Relaxed surfaces of Y3Mo2Al3O12 (Ia-3d)

Miller indices refer to the conventional cell with roughly a = 12.4 Å. A slab's termination, or an adsorbate's site, needn't be the most stable one. Unless it was free, the lattice is the bulk crystal's, which may come from another functional.

A (110) slab (24 Al, 16 Mo, 96 O and 24 Y atoms), relaxed in r2SCAN+U with the first 92 atoms held:
160
Lattice="10.7166 0 0 -3.5722 10.1037 0 0 0 33.5882" pbc="T T F"
O 6.683 1.466 11.938
O 5.82 8.638 11.938
O 9.392 1.415 12.025
O 3.111 8.689 12.025
Y 2.679 1.894 12.244
Al 6.251 3.157 12.244
Al 6.251 6.946 12.244
Y -0.893 8.209 12.244
O 4.512 3.501 12.26
O 7.99 6.603 12.26
O 4.034 0.05 12.813
O -2.248 10.053 12.813
O -1.297 4.228 13.048
O 3.083 5.876 13.048
Y 8.037 0 13.337
Al -0.893 2.526 13.337
Y 0.893 5.052 13.337
Al 2.679 7.578 13.337
O 0.846 2.712 13.626
O 0.94 7.391 13.626
O 6.655 3.758 13.862
O 5.847 6.346 13.862
Al 4.465 0.631 14.431
O 3.562 2.157 14.414
Y 4.465 4.42 14.431
Y 8.037 5.683 14.431
O -1.776 7.947 14.414
Al -2.679 9.472 14.431
O 8.92 1.749 14.65
O 3.582 8.355 14.65
O 6.204 0.789 14.737
O 6.299 9.315 14.737
O 2.275 4.582 15.289
O -0.489 5.521 15.289
Mo 1.786 2.526 15.525
Mo 7.144 2.526 15.525
Mo 0 7.578 15.525
Mo 5.358 7.578 15.525
O 1.297 0.469 15.76
O 0.489 9.634 15.76
O 8.085 4.263 16.313
O 4.418 5.84 16.313
O 5.369 3.303 16.4
O 7.134 6.801 16.4
Y 9.824 0.631 16.619
O 0.01 2.895 16.635
Al -0.893 4.42 16.619
Al 2.679 5.683 16.619
O 1.776 7.208 16.635
Y 2.679 9.472 16.619
O 7.633 1.294 17.188
O 4.869 8.81 17.188
O 2.726 2.34 17.423
O -0.94 7.764 17.423
Y 2.679 0 17.712
Al 4.465 2.526 17.712
Y 6.251 5.052 17.712
Al -2.679 7.578 17.712
O 4.869 0.824 18.001
O -3.083 9.279 18.001
O -0.461 5.001 18.237
O 2.248 5.102 18.237
O 9.776 1.551 18.789
Al 8.037 1.894 18.806
Y 0.893 3.157 18.806
Y 0.893 6.946 18.806
Al 4.465 8.209 18.806
O 2.726 8.553 18.789
O 4.897 3.637 19.025
O 7.606 6.467 19.025
O 7.606 3.586 19.112
O 4.897 6.517 19.112
O 1.776 1.147 19.664
O 0.01 8.957 19.664
Mo 0 0 19.9
Mo 5.358 0 19.9
Mo -1.786 5.052 19.9
Mo 3.572 5.052 19.9
O 7.134 1.147 20.135
O 5.369 8.957 20.135
O 2.248 3.586 20.688
O -0.461 6.517 20.688
O -0.461 3.637 20.775
O 2.248 6.467 20.775
O 4.418 1.551 21.011
Al 2.679 1.894 20.994
Y 6.251 3.157 20.994
Y 6.251 6.946 20.994
Al -0.893 8.209 20.994
O -2.632 8.553 21.011
O 4.897 5.001 21.563
O 7.606 5.102 21.563
O 3.612 1.555 7.845
O -1.828 8.549 7.845
O 6.355 2.754 8.732
O 6.147 7.35 8.733
Y 2.679 0 8.854
Al 4.601 2.46 8.906
Al 7.901 7.645 8.906
Y 6.251 5.052 9.206
O 4.194 4.134 9.342
O 8.308 5.97 9.342
O 9.397 0.086 9.699
O 3.107 10.018 9.699
Y 7.951 1.882 9.94
O -0.944 3.417 9.909
O 2.731 6.687 9.909
Y 4.551 8.222 9.94
O 1.289 1.418 10.295
Al 0.652 3.02 10.262
Al 1.134 7.084 10.261
O 0.498 8.686 10.293
O 4.171 1.379 10.418
O -2.385 8.725 10.419
O 7.198 3.932 10.992
O 5.304 6.171 10.993
Mo 5.425 0.029 11.099
Mo 3.556 5.035 11.072
Mo -1.77 5.069 11.072
Mo 7.078 10.075 11.1
O 1.721 3.877 11.315
O 0.064 6.227 11.314
O 10.201 0.828 21.8
O 2.301 9.275 21.801
Y 8.038 0 22.074
Al 9.816 2.542 22.08
Y 0.894 5.052 22.122
Al 2.686 7.561 22.081
O 8.066 2.31 22.442
O 4.437 7.794 22.443
O 2.294 1.259 22.586
O -0.508 8.845 22.586
Y 4.434 0.583 23.139
Y -2.648 9.521 23.139
O 5.415 2.912 23.225
Al 4.455 4.428 23.213
Al 8.048 5.676 23.213
O 7.088 7.192 23.224
O -0.046 3.271 23.405
O 2.711 4.253 23.414
O -0.924 5.85 23.413
O 1.831 6.83 23.403
O 6.712 0.481 24.077
O 5.79 9.624 24.078
Mo 7.239 2.602 24.312
Mo 5.264 7.503 24.312
Mo 1.975 2.472 24.359
Mo -0.19 7.632 24.359
O 7.788 4.541 24.527
O 4.715 5.564 24.527
O 0.832 0.745 24.955
Al 9.862 0.88 25.037
Al 2.641 9.226 25.038
O 0.954 9.358 24.955
Y -0.665 4.393 25.276
Y 2.451 5.711 25.275
O 8.929 2.204 25.546
O 3.573 7.901 25.544
O 1.403 3.844 25.784
O 0.383 6.26 25.785

A (110) slab (24 Al, 16 Mo, 96 O and 24 Y atoms), relaxed in r2SCAN+U with the first 84 atoms held:
160
Lattice="10.7166 0 0 -3.5722 10.1037 0 0 0 32.8002" pbc="T T F"
Mo 1.786 2.526 12.025
Mo 7.144 2.526 12.025
Mo 0 7.578 12.025
Mo 5.358 7.578 12.025
O 1.297 0.469 12.26
O 0.489 9.634 12.26
O 8.085 4.263 12.813
O 4.418 5.84 12.813
O 5.369 3.303 12.9
O 7.134 6.801 12.9
Y 9.824 0.631 13.119
O 0.01 2.895 13.136
Al -0.893 4.42 13.119
Al 2.679 5.683 13.119
O 1.776 7.208 13.136
Y 2.679 9.472 13.119
O 7.633 1.294 13.688
O 4.869 8.81 13.688
O 2.726 2.34 13.924
O -0.94 7.764 13.924
Y 2.679 0 14.213
Al 4.465 2.526 14.213
Y 6.251 5.052 14.213
Al -2.679 7.578 14.213
O 4.869 0.824 14.501
O -3.083 9.279 14.501
O -0.461 5.001 14.737
O 2.248 5.102 14.737
O 9.776 1.551 15.289
Al 8.037 1.894 15.306
Y 0.893 3.157 15.306
Y 0.893 6.946 15.306
Al 4.465 8.209 15.306
O 2.726 8.553 15.289
O 4.897 3.637 15.525
O 7.606 6.467 15.525
O 7.606 3.586 15.612
O 4.897 6.517 15.612
O 1.776 1.147 16.165
O 0.01 8.957 16.165
Mo 0 0 16.4
Mo 5.358 0 16.4
Mo -1.786 5.052 16.4
Mo 3.572 5.052 16.4
O 7.134 1.147 16.635
O 5.369 8.957 16.635
O 2.248 3.586 17.188
O -0.461 6.517 17.188
O -0.461 3.637 17.275
O 2.248 6.467 17.275
O 4.418 1.551 17.511
Al 2.679 1.894 17.494
Y 6.251 3.157 17.494
Y 6.251 6.946 17.494
Al -0.893 8.209 17.494
O -2.632 8.553 17.511
O 4.897 5.001 18.063
O 7.606 5.102 18.063
O 10.228 0.824 18.299
O 2.275 9.279 18.299
Y 8.037 0 18.588
Al -0.893 2.526 18.588
Y 0.893 5.052 18.588
Al 2.679 7.578 18.588
O 8.085 2.34 18.876
O 4.418 7.764 18.876
O 2.275 1.294 19.112
O -0.489 8.81 19.112
Y 4.465 0.631 19.681
O 5.369 2.895 19.664
Al 4.465 4.42 19.681
Al 8.037 5.683 19.681
O 7.134 7.208 19.664
Y -2.679 9.472 19.681
O 0.01 3.303 19.9
O 1.776 6.801 19.9
O 2.726 4.263 19.987
O -0.94 5.84 19.987
O 6.655 0.469 20.54
O 5.847 9.634 20.54
Mo 1.786 2.526 20.775
Mo 7.144 2.526 20.775
Mo 0 7.578 20.775
Mo 5.358 7.578 20.775
Mo -0.638 4.134 7.698
Mo 5.534 0.021 7.818
O 1.198 3.623 7.848
O 6.788 1.442 8.138
O -0.111 6.053 8.066
O 5.672 8.562 8.222
O 9.575 1.784 8.475
O 2.961 8.672 8.459
O 7.974 6.71 8.743
Y 2.317 1.945 8.827
O 4.427 3.023 8.814
Y -0.922 7.961 8.841
Al 6.38 7.255 8.941
O 4.027 0.004 9.077
Y 8.482 0.043 9.328
Al 5.979 2.456 9.335
O -2.104 10.014 9.305
O -1.33 4.244 9.591
O 3.101 5.956 9.679
Y 1.017 5.17 9.889
Al 2.732 7.647 9.885
Al -0.895 2.57 9.983
O 0.958 7.497 10.151
O 0.822 2.807 10.257
O 6.64 3.736 10.35
O 5.856 6.355 10.347
O 5.988 1.162 10.741
Al 4.311 0.564 10.819
Y 4.399 4.53 10.754
Y 8.043 5.628 10.844
O 3.363 2.01 10.859
O -1.757 7.906 10.926
Al -2.619 9.485 10.887
O 6.363 9.243 11.113
O 8.909 1.677 11.178
O 3.595 8.535 11.153
O 2.307 4.565 11.808
O -0.48 5.526 11.791
O 7.666 4.565 20.992
O 4.878 5.526 21.01
O 3.55 1.677 21.623
O -1.763 8.535 21.647
O 1.004 9.243 21.687
O 8.721 2.01 21.941
O 3.601 7.906 21.874
Al 2.739 9.485 21.913
Al 9.669 0.564 21.981
Y -0.96 4.53 22.047
Y 2.685 5.628 21.956
O 0.629 1.161 22.059
O 6.18 2.807 22.543
O 1.282 3.736 22.451
O 0.497 6.355 22.453
O 6.316 7.497 22.649
Al 4.463 2.57 22.818
Y 6.375 5.17 22.911
Al -2.626 7.647 22.915
O 8.46 5.956 23.121
O 4.029 4.244 23.209
Y 3.124 0.043 23.472
Al 0.621 2.456 23.465
O 3.254 10.014 23.495
O 9.386 0.004 23.723
Al 1.022 7.255 23.859
Y 7.675 1.945 23.973
O -0.931 3.022 23.986
Y 4.436 7.961 23.959
O 2.616 6.71 24.057
O 4.216 1.784 24.325
O -2.397 8.672 24.341
O 0.314 8.562 24.578
O 1.43 1.442 24.662
O 5.248 6.054 24.734
Mo 0.175 0.021 24.982
O 6.557 3.623 24.952
Mo 4.72 4.134 25.102

A (100) slab (24 Al, 16 Mo, 96 O and 24 Y atoms), relaxed in r2SCAN+U with the first 60 atoms held:
160
Lattice="12.3745 0 0 0 12.3745 0 0 0 27.6745" pbc="T T F"
Mo 0 0 11.876
Mo 6.187 0 11.876
Al 3.094 1.547 11.876
Y 9.281 1.547 11.876
Y 3.094 4.64 11.876
Al 9.281 4.64 11.876
Mo 0 6.187 11.876
Mo 6.187 6.187 11.876
Al 3.094 7.734 11.876
Y 9.281 7.734 11.876
Y 3.094 10.828 11.876
Al 9.281 10.828 11.876
O 6.911 1.961 12.267
O 5.464 4.226 12.267
O 11.651 8.149 12.267
O 0.724 10.413 12.267
O 4.226 0.391 12.599
O 8.149 5.797 12.599
O 1.961 6.578 12.599
O 10.413 11.984 12.599
O 2.37 2.703 13.008
O 10.005 3.484 13.008
O 3.817 8.89 13.008
O 8.557 9.672 13.008
Y 0 3.094 13.423
Al 6.187 3.094 13.423
Al 0 9.281 13.423
Y 6.187 9.281 13.423
O 0.391 0.724 13.837
O 11.984 5.464 13.837
O 5.797 6.911 13.837
O 6.578 11.651 13.837
O 8.89 1.132 14.246
O 3.484 5.055 14.246
O 9.672 7.319 14.246
O 2.703 11.242 14.246
O 5.055 2.37 14.579
O 7.319 3.817 14.579
O 1.132 8.557 14.579
O 11.242 10.005 14.579
Al 1.547 0 14.969
Y 4.64 0 14.969
Al 7.734 0 14.969
Y 10.828 0 14.969
Mo 3.094 3.094 14.969
Mo 9.281 3.094 14.969
Y 1.547 6.187 14.969
Al 4.64 6.187 14.969
Y 7.734 6.187 14.969
Al 10.828 6.187 14.969
Mo 3.094 9.281 14.969
Mo 9.281 9.281 14.969
O 11.242 2.37 15.36
O 1.132 3.817 15.36
O 7.319 8.557 15.36
O 5.055 10.005 15.36
O 2.703 1.132 15.693
O 9.672 5.055 15.693
O 3.484 7.319 15.693
O 8.89 11.242 15.693
O 0.295 5.604 7.666
O 5.893 11.791 7.666
O 9.039 4.843 8.095
O 9.523 11.031 8.095
O 3.444 1.172 8.205
O 2.744 7.359 8.205
O 4.758 3.873 8.487
O 1.429 10.06 8.487
Mo 9.46 2.84 8.58
Mo 9.102 9.027 8.58
Al 4.708 0.002 8.721
O 7.655 2.143 8.72
Al 1.479 6.189 8.721
O 10.907 8.33 8.72
Mo 3.085 3.016 8.811
Y 10.936 6.002 8.77
Mo 3.102 9.203 8.811
Y 7.626 12.189 8.77
Y 4.523 6.16 8.966
Y 1.665 12.347 8.966
O 1.215 2.28 9.249
O 4.973 8.468 9.249
O 11.061 3.688 9.405
Al 8.11 5.477 9.421
O 7.501 9.876 9.405
Al 10.452 11.664 9.421
O 2.607 4.976 9.451
O 3.581 11.164 9.451
O 9.816 0.917 9.645
O 8.746 7.104 9.645
O 6.417 5.5 9.814
O 12.145 11.687 9.814
O 5.699 0.756 9.981
O 0.488 6.943 9.981
Y 6.18 3.007 10.163
Y 0.007 9.194 10.163
Al 0.013 3.028 10.307
Al 6.174 9.216 10.307
O 8.358 3.967 10.583
O 10.204 10.154 10.583
O 3.733 2.712 10.692
O 2.454 8.9 10.692
O 1.994 0.35 11.163
O 10.429 5.811 11.221
O 4.193 6.537 11.163
O 8.133 11.999 11.221
O 0.728 4.208 11.469
O 5.459 10.396 11.469
O 11.688 1.945 11.551
O 6.874 8.132 11.551
O 6.57 0.692 16.119
O 5.79 5.465 16.128
O 11.992 6.879 16.119
O 0.397 11.653 16.128
Al 12.367 3.115 16.487
Al 6.194 9.302 16.487
Y 6.169 3.148 16.564
Y 0.018 9.335 16.564
O 8.575 2.637 16.913
O 3.751 3.518 16.919
O 9.987 8.824 16.913
O 2.436 9.705 16.919
O 10.536 0.358 17.376
O 1.881 5.864 17.351
O 8.026 6.545 17.376
O 4.306 12.051 17.351
O 0.671 1.906 17.573
O 5.516 8.094 17.573
O 11.717 4.261 17.666
O 6.845 10.448 17.666
Mo 6.269 0.085 18.043
Y 3.028 1.601 17.956
Y 9.314 4.577 18
Mo 12.292 6.272 18.043
Y 3.159 7.788 17.956
Y 9.248 10.764 18
Al 9.361 1.532 18.115
Al 2.964 4.64 18.079
Al 9.2 7.72 18.115
Al 3.223 10.828 18.079
Mo 6.136 6.163 18.171
Mo 0.051 12.35 18.171
O 5.414 1.987 18.412
O 0.773 8.174 18.412
O 6.939 4.221 18.489
O 4.188 5.824 18.549
O 11.623 10.408 18.489
O 1.999 12.011 18.549
O 8.236 0.299 18.683
O 10.326 6.486 18.683
O 10.079 2.779 19.129
O 2.142 3.488 19.13
O 8.483 8.967 19.129
O 4.045 9.675 19.13
Y 12.307 2.867 19.457
Y 6.255 9.054 19.457
Al 6.215 3.032 19.742
Al 12.346 9.22 19.742
O 12.107 0.796 19.813
O 6.455 6.983 19.813
